Relaxed surfaces of AlZn2Ga6Ni9 (P6/mmm)

Miller indices refer to the conventional cell with roughly a = 8.6 Å, c = 4.0 Å. A slab's termination, or an adsorbate's site, needn't be the most stable one. Unless it was free, the lattice is the bulk crystal's, which may come from another functional.

A (0001) slab (3 Al, 18 Ga, 27 Ni and 6 Zn atoms), relaxed in r2SCAN with the first 30 atoms held:
54
Lattice="8.5528 0 0 -4.2764 7.407 0 0 0 23.8142" pbc="T T F"
Al 0 0 5.619
Zn 4.276 2.469 5.644
Zn 0 4.938 5.644
Ni 4.276 0 5.813
Ni 2.127 1.228 5.811
Ni 6.426 1.228 5.811
Ni 0 2.456 5.811
Ni -2.138 3.703 5.813
Ni 2.138 3.703 5.813
Ni 4.276 4.951 5.811
Ni -2.15 6.179 5.811
Ni 2.15 6.179 5.811
Ga 2.86 0 7.711
Ga 5.693 0 7.711
Ga -1.43 2.477 7.711
Ga 1.43 2.477 7.711
Ga -2.846 4.93 7.711
Ga 2.846 4.93 7.711
Al 0 0 9.674
Ni 4.276 0 9.674
Ni 2.12 1.224 9.674
Ni 6.432 1.224 9.674
Ni 0 2.448 9.674
Zn 4.276 2.469 9.674
Ni -2.138 3.703 9.674
Ni 2.138 3.703 9.674
Zn 0 4.938 9.674
Ni 4.276 4.959 9.674
Ni -2.156 6.183 9.674
Ni 2.156 6.183 9.674
Ga 2.863 0 11.641
Ga 5.69 0 11.641
Ga -1.432 2.479 11.641
Ga 1.432 2.479 11.641
Ga -2.845 4.927 11.641
Ga 2.845 4.927 11.641
Ni 4.276 0 13.592
Ni 2.118 1.223 13.604
Ni 6.435 1.223 13.604
Ni 0 2.445 13.604
Ni -2.138 3.703 13.592
Ni 2.138 3.703 13.592
Ni 4.276 4.962 13.604
Ni -2.159 6.184 13.604
Ni 2.159 6.184 13.604
Al 0 0 13.675
Zn 4.276 2.469 13.671
Zn 0 4.938 13.671
Ga 2.877 0 15.578
Ga 5.676 0 15.578
Ga -1.438 2.492 15.578
Ga 1.438 2.492 15.578
Ga -2.838 4.915 15.578
Ga 2.838 4.915 15.578

A (0001) slab with H added as an adsorbate (3 Al, 18 Ga, 1 H, 27 Ni and 6 Zn atoms), relaxed in r2SCAN with the first 24 atoms held:
55
Lattice="8.5528 0 0 -4.2764 7.407 0 0 0 23.8142" pbc="T T F"
Ga 2.877 0 5.737
Ga 5.676 0 5.737
Ga -1.438 2.492 5.737
Ga 1.438 2.492 5.737
Ga -2.838 4.915 5.737
Ga 2.838 4.915 5.737
Al 0 0 7.639
Zn 4.276 2.469 7.643
Zn 0 4.938 7.643
Ni 4.276 0 7.722
Ni 2.118 1.223 7.71
Ni 6.435 1.223 7.71
Ni 0 2.445 7.71
Ni -2.138 3.703 7.722
Ni 2.138 3.703 7.722
Ni 4.276 4.962 7.71
Ni -2.159 6.184 7.71
Ni 2.159 6.184 7.71
Ga 2.863 0 9.674
Ga 5.69 0 9.674
Ga -1.432 2.479 9.674
Ga 1.432 2.479 9.674
Ga -2.845 4.927 9.674
Ga 2.845 4.927 9.674
Al 0 0 11.647
Ni 2.117 1.223 11.637
Ni 6.434 1.22 11.639
Ni 0.001 2.445 11.637
Zn 4.276 2.467 11.632
Ni 2.139 3.705 11.64
Ni 6.412 3.704 11.636
Zn -0.001 4.937 11.632
Ni 4.274 4.96 11.643
Ni -2.16 6.182 11.639
Ni 2.158 6.182 11.643
Ni 0.002 7.405 11.636
Ga 2.865 0 13.586
Ga -1.432 2.481 13.586
Ga 1.439 2.493 13.597
Ga 2.844 4.925 13.615
Ga 5.688 4.925 13.602
Ga 1.422 7.389 13.602
Ni 4.275 0.001 15.483
Ni 2.13 1.229 15.479
Ni 6.43 1.228 15.478
Ni 0 2.459 15.479
Ni -2.137 3.703 15.483
Ni -2.151 6.183 15.478
Zn 4.283 2.463 15.64
Ni 2.131 3.691 15.554
Zn -0.008 4.941 15.64
Ni 4.286 4.956 15.56
Ni 2.148 6.19 15.56
Al 0.007 0.011 15.668
H 2.845 4.928 16.422

A (0001) slab with H added as an adsorbate (3 Al, 18 Ga, 1 H, 27 Ni and 6 Zn atoms), relaxed in r2SCAN with the first 30 atoms held:
55
Lattice="8.5528 0 0 -4.2764 7.407 0 0 0 23.8142" pbc="T T F"
Al 0 0 5.619
Zn 4.276 2.469 5.644
Zn 0 4.938 5.644
Ni 4.276 0 5.813
Ni 2.127 1.228 5.811
Ni 6.426 1.228 5.811
Ni 0 2.456 5.811
Ni -2.138 3.703 5.813
Ni 2.138 3.703 5.813
Ni 4.276 4.951 5.811
Ni -2.15 6.179 5.811
Ni 2.15 6.179 5.811
Ga 2.86 0 7.711
Ga 5.693 0 7.711
Ga -1.43 2.477 7.711
Ga 1.43 2.477 7.711
Ga -2.846 4.93 7.711
Ga 2.846 4.93 7.711
Al 0 0 9.674
Ni 4.276 0 9.674
Ni 2.12 1.224 9.674
Ni 6.432 1.224 9.674
Ni 0 2.448 9.674
Zn 4.276 2.469 9.674
Ni -2.138 3.703 9.674
Ni 2.138 3.703 9.674
Zn 0 4.938 9.674
Ni 4.276 4.959 9.674
Ni -2.156 6.183 9.674
Ni 2.156 6.183 9.674
Ga 5.689 0.006 11.648
Ga 1.411 2.511 11.625
Ga 7.112 2.475 11.649
Ga 2.85 4.924 11.648
Ga 5.699 4.922 11.649
Ga -1.397 7.373 11.625
Ni 2.116 1.222 13.538
Ni 4.255 0.017 13.597
Ni 6.426 1.222 13.615
Ni 0.012 2.423 13.596
Ni 2.142 3.677 13.597
Ni 6.401 3.695 13.59
Zn -0.006 4.935 13.614
Ni 4.271 4.954 13.615
Ni -2.172 6.206 13.596
Ni 2.158 6.184 13.586
Zn 4.271 2.466 13.685
Al 4.268 7.402 13.667
Ga -1.406 2.502 15.565
Ga 1.36 2.576 15.605
Ga -2.813 4.938 15.565
Ga 2.803 4.922 15.565
Ga -1.366 7.297 15.605
Ga 1.387 7.374 15.565
H 2.144 1.238 16.482

A (0001) slab with CH3 added as an adsorbate (3 Al, 1 C, 18 Ga, 3 H, 27 Ni and 6 Zn atoms), relaxed in r2SCAN with the first 24 atoms held:
58
Lattice="8.5528 0 0 -4.2764 7.407 0 0 0 23.8142" pbc="T T F"
Ga 2.877 0 5.737
Ga 5.676 0 5.737
Ga -1.438 2.492 5.737
Ga 1.438 2.492 5.737
Ga -2.838 4.915 5.737
Ga 2.838 4.915 5.737
Al 0 0 7.639
Zn 4.276 2.469 7.643
Zn 0 4.938 7.643
Ni 4.276 0 7.722
Ni 2.118 1.223 7.71
Ni 6.435 1.223 7.71
Ni 0 2.445 7.71
Ni -2.138 3.703 7.722
Ni 2.138 3.703 7.722
Ni 4.276 4.962 7.71
Ni -2.159 6.184 7.71
Ni 2.159 6.184 7.71
Ga 2.863 0 9.674
Ga 5.69 0 9.674
Ga -1.432 2.479 9.674
Ga 1.432 2.479 9.674
Ga -2.845 4.927 9.674
Ga 2.845 4.927 9.674
Al 0.002 0 11.638
Ni 4.283 0 11.637
Ni 2.12 1.22 11.638
Ni 6.43 1.217 11.643
Ni -0.006 2.444 11.641
Zn 4.274 2.471 11.628
Ni 2.138 3.709 11.637
Ni 6.415 3.698 11.637
Zn -0.003 4.936 11.628
Ni 4.271 4.963 11.641
Ni -2.156 6.187 11.638
Ni 2.153 6.19 11.643
Ga 2.908 0 13.599
Ga 5.686 0 13.638
Ga 7.092 2.437 13.606
Ga 1.433 2.482 13.579
Ga -2.844 4.925 13.579
Ga 2.816 4.97 13.606
Ni 2.13 1.232 15.466
Ni 0.003 2.448 15.466
Zn 4.267 2.493 15.513
Ni 2.135 3.702 15.473
Ni 6.411 3.705 15.473
Zn -0.009 4.914 15.513
Ni 4.279 4.959 15.466
Ni -2.146 6.175 15.466
Al 0.031 0 15.563
Ni 4.266 0 15.577
Ni 6.432 1.228 15.591
Ni 2.155 6.179 15.591
C 5.666 0 17.113
H 4.62 0 17.502
H 6.154 0.887 17.57
H 1.877 6.52 17.57

A (0001) slab with CH3 added as an adsorbate (3 Al, 1 C, 18 Ga, 3 H, 27 Ni and 6 Zn atoms), relaxed in r2SCAN with the first 30 atoms held:
58
Lattice="8.5528 0 0 -4.2764 7.407 0 0 0 23.8142" pbc="T T F"
Al 0 0 5.619
Zn 4.276 2.469 5.644
Zn 0 4.938 5.644
Ni 4.276 0 5.813
Ni 2.127 1.228 5.811
Ni 6.426 1.228 5.811
Ni 0 2.456 5.811
Ni -2.138 3.703 5.813
Ni 2.138 3.703 5.813
Ni 4.276 4.951 5.811
Ni -2.15 6.179 5.811
Ni 2.15 6.179 5.811
Ga 2.86 0 7.711
Ga 5.693 0 7.711
Ga -1.43 2.477 7.711
Ga 1.43 2.477 7.711
Ga -2.846 4.93 7.711
Ga 2.846 4.93 7.711
Al 0 0 9.674
Ni 4.276 0 9.674
Ni 2.12 1.224 9.674
Ni 6.432 1.224 9.674
Ni 0 2.448 9.674
Zn 4.276 2.469 9.674
Ni -2.138 3.703 9.674
Ni 2.138 3.703 9.674
Zn 0 4.938 9.674
Ni 4.276 4.959 9.674
Ni -2.156 6.183 9.674
Ni 2.156 6.183 9.674
Ga 2.852 0.035 11.647
Ga -1.398 2.487 11.645
Ga 5.703 4.929 11.61
Ga 1.416 7.402 11.61
Ga 1.446 2.498 11.685
Ga 2.823 4.888 11.654
Ni 6.444 1.218 13.549
Ni 4.296 4.974 13.549
Ni -2.164 6.186 13.548
Ni 2.162 6.207 13.548
Ni 4.294 0.025 13.557
Ni -2.123 3.73 13.557
Al 0.013 0.018 13.68
Ni 2.127 1.216 13.718
Ni -0.009 2.449 13.716
Zn 4.275 2.483 13.671
Ni 2.145 3.713 13.694
Zn 0.016 4.943 13.67
Ga 6.756 2.47 15.54
Ga 2.956 5.119 15.535
Ga -1.239 7.085 15.539
Ga 1.478 2.557 15.62
Ga 5.673 4.939 15.585
Ga 1.442 7.382 15.585
C 1.345 2.342 17.569
H 0.804 1.425 17.808
H 2.342 2.29 18.008
H 0.815 3.19 18.004
